Relaxed structures: AlN/Al0.9375Ga0.0625N on AlN(10−10)

Each layer is strained to the substrate's lattice, and an alloy is one quasirandom cell.

A superlattice of the two layers (Al62Ga2N64), relaxed in r2SCAN:
128
Lattice="9.94 0 0 0 6.204 0 0 0 21.5228" pbc="T T T"
N 0.638 1.551 0.891
Al 3.709 1.552 0.895
N 5.604 1.552 0.897
Al 8.68 1.557 0.906
Al 8.68 4.647 0.906
N 0.638 4.653 0.891
Al 3.709 4.652 0.895
N 5.604 4.652 0.897
Al 1.224 0 1.789
N 3.12 0 1.79
Al 6.195 0 1.79
N 8.093 0 1.792
Al 1.222 3.102 1.791
N 3.119 3.102 1.791
Al 6.194 3.102 1.793
N 8.09 3.102 1.806
N 0.637 0 3.581
Al 3.709 0 3.581
N 5.606 0 3.582
Al 8.679 0 3.584
N 0.637 3.102 3.584
Al 3.708 3.102 3.582
N 5.605 3.102 3.583
Al 8.68 3.102 3.591
N 8.091 1.55 4.481
Al 1.224 1.55 4.478
N 3.121 1.551 4.478
Al 6.194 1.551 4.478
Al 1.224 4.654 4.478
N 3.121 4.653 4.478
Al 6.194 4.653 4.478
N 8.091 4.654 4.481
N 0.637 1.551 6.27
Al 3.709 1.551 6.27
N 5.606 1.551 6.27
Al 8.68 1.551 6.27
N 0.637 4.653 6.27
Al 3.709 4.653 6.27
N 5.606 4.653 6.27
Al 8.68 4.653 6.27
Al 1.225 0 7.166
N 3.121 0 7.166
Al 6.193 0 7.165
N 8.09 0 7.162
Al 1.224 3.102 7.167
N 3.121 3.102 7.167
Al 6.194 3.102 7.166
N 8.091 3.102 7.165
N 0.637 0 8.957
Al 3.708 0 8.958
N 5.605 0 8.955
Al 8.68 0 8.951
N 0.636 3.102 8.958
Al 3.708 3.102 8.959
N 5.606 3.102 8.957
Al 8.679 3.102 8.956
N 8.09 1.548 9.845
N 8.09 4.656 9.845
Al 6.194 1.55 9.851
Al 1.224 1.551 9.855
N 3.12 1.551 9.854
Al 1.224 4.653 9.855
N 3.12 4.653 9.854
Al 6.194 4.654 9.851
Al 3.713 1.548 11.646
N 5.606 1.548 11.644
Al 8.681 1.544 11.634
N 0.638 1.551 11.648
N 0.638 4.653 11.648
Al 3.713 4.656 11.646
N 5.606 4.656 11.644
Al 8.681 4.659 11.634
Al 1.226 0 12.546
N 3.121 0 12.546
Al 6.195 0 12.544
N 8.095 0 12.543
Al 1.241 3.102 12.536
N 3.134 3.102 12.541
Al 6.185 3.102 12.538
N 8.076 3.102 12.489
N 0.639 0 14.34
Al 3.713 0 14.337
N 5.604 0 14.334
Al 8.682 0 14.336
N 0.7 3.102 14.336
Al 3.712 3.102 14.338
N 5.61 3.102 14.336
Ga 8.688 3.102 14.329
Al 1.239 1.545 15.24
N 3.132 1.549 15.239
Al 6.186 1.549 15.238
Al 1.239 4.659 15.24
N 3.132 4.655 15.239
Al 6.186 4.655 15.238
N 8.076 1.518 15.255
N 8.076 4.686 15.255
N 0.639 1.55 17.03
Al 3.713 1.553 17.032
N 5.605 1.554 17.032
Al 8.681 1.552 17.031
N 0.639 4.654 17.03
Al 3.713 4.651 17.032
N 5.605 4.65 17.032
Al 8.681 4.652 17.031
Al 1.239 0 17.923
N 3.132 0 17.927
Al 6.186 0 17.928
N 8.076 0 17.894
Al 1.225 3.102 17.929
N 3.12 3.102 17.93
Al 6.196 3.102 17.93
N 8.097 3.102 17.932
N 0.7 0 19.724
Al 3.712 0 19.724
N 5.61 0 19.725
Ga 8.688 0 19.731
N 0.639 3.102 19.724
Al 3.714 3.102 19.721
N 5.604 3.102 19.72
Al 8.682 3.102 19.726
Al 1.239 1.557 20.625
N 3.132 1.554 20.625
Al 6.186 1.555 20.627
Al 1.239 4.647 20.625
N 3.132 4.65 20.625
Al 6.186 4.649 20.627
N 8.076 1.588 20.652
N 8.076 4.616 20.652
